Relaxed structures: Fm-3m CaS(100) on Pca21 CoAsS(010)

2 cells of CaS(100) on 1 of CoAsS(010), with [010] along [001]; the film is strained by −2.5% and −2.6% in the plane and +1.0% along its normal. The learned potential PET-MAD placed the film on the substrate, for up to three pairs of terminations. DFT then relaxed up to 6 Å on each side of the interface, with the rest of the substrate held and the rest of the film rigid, and the same atoms of each slab alone.

The interface (16 As, 14 Ca, 16 Co and 30 S atoms), relaxed in r2SCAN+rVV10:
76
Lattice="5.5386 0 0 0 5.544 0 0 0 53.76" pbc="T T F"
S 0.743 3.475 6.617
S 3.513 4.838 6.616
Co 2.736 2.874 7.295
Co 5.507 5.437 7.295
As 2.103 0.671 7.805
As 4.87 2.096 7.805
As 2.1 3.445 9.367
As 4.869 4.868 9.368
Co 2.765 0.044 10.067
Co 5.533 2.726 10.067
S 0.677 0.662 10.658
S 3.446 2.109 10.659
S 0.666 3.426 12.109
S 3.435 4.89 12.109
Co 2.772 2.801 12.72
Co 0.003 5.515 12.72
As 2.119 0.664 13.438
As 4.888 2.108 13.438
As 2.119 3.436 14.883
As 4.888 4.88 14.883
Co 2.772 0.029 15.601
Co 0.003 2.743 15.601
S 0.666 0.654 16.212
S 3.435 2.118 16.212
S 0.666 3.426 17.659
S 3.435 4.89 17.659
Co 2.772 2.801 18.27
Co 0.003 5.515 18.27
As 2.119 0.664 18.988
As 4.888 2.108 18.988
As 2.119 3.436 20.433
As 4.888 4.88 20.433
Co 2.772 0.029 21.151
Co 0.003 2.743 21.151
S 0.666 0.654 21.762
S 3.435 2.118 21.762
S 0.671 3.428 23.212
S 3.44 4.887 23.212
Co 2.769 2.811 23.83
Co 0 5.504 23.83
As 2.112 0.665 24.521
As 4.881 2.105 24.521
As 2.114 3.448 26.04
As 4.883 4.867 26.04
Co 2.756 0.072 26.63
Co 5.526 2.699 26.63
S 0.737 0.682 27.219
S 3.507 2.088 27.219
S 0.461 2.819 29.819
S 3.23 5.495 29.819
Ca 0.459 0.015 29.922
Ca 3.228 2.755 29.923
Ca 0.448 2.78 32.713
Ca 3.217 5.533 32.713
S 0.448 0.01 32.75
S 3.217 2.76 32.75
S 0.447 2.771 35.593
Ca 3.216 2.771 35.593
Ca 0.447 5.543 35.593
S 3.216 5.543 35.593
Ca 0.447 2.771 38.464
S 3.216 2.771 38.464
S 0.447 5.543 38.464
Ca 3.216 5.543 38.464
S 0.447 2.771 41.336
Ca 3.216 2.771 41.336
Ca 0.447 5.543 41.336
S 3.216 5.543 41.336
S 0.451 0.001 44.182
Ca 3.222 0.001 44.214
Ca 0.452 2.773 44.214
S 3.22 2.773 44.182
Ca 3.22 2.771 47.002
Ca 0.451 5.543 47.002
S 3.22 0 47.088
S 0.451 2.772 47.088

The strained slab of Fm-3m CaS(100) alone (14 Ca and 14 S atoms), relaxed in r2SCAN+rVV10:
28
Lattice="5.5386 0 0 0 5.544 0 0 0 30.72" pbc="T T F"
S 0.444 2.77 6.736
S 3.214 5.542 6.736
Ca 3.213 2.77 6.831
Ca 0.445 5.542 6.831
Ca 0.443 2.77 9.613
S 3.212 2.77 9.634
S 0.443 5.542 9.634
Ca 3.212 5.542 9.612
S 0.442 2.771 12.486
Ca 3.211 2.771 12.486
Ca 0.442 5.543 12.486
S 3.211 5.543 12.486
Ca 0.442 2.771 15.357
S 3.211 2.771 15.357
S 0.442 5.543 15.357
Ca 3.211 5.543 15.357
S 0.442 2.771 18.229
Ca 3.211 2.771 18.229
Ca 0.442 5.543 18.229
S 3.211 5.543 18.229
S 0.446 0 21.075
Ca 3.217 0 21.106
Ca 0.447 2.772 21.106
S 3.215 2.772 21.075
Ca 3.215 2.771 23.895
Ca 0.446 5.543 23.895
S 3.215 0 23.981
S 0.446 2.772 23.981
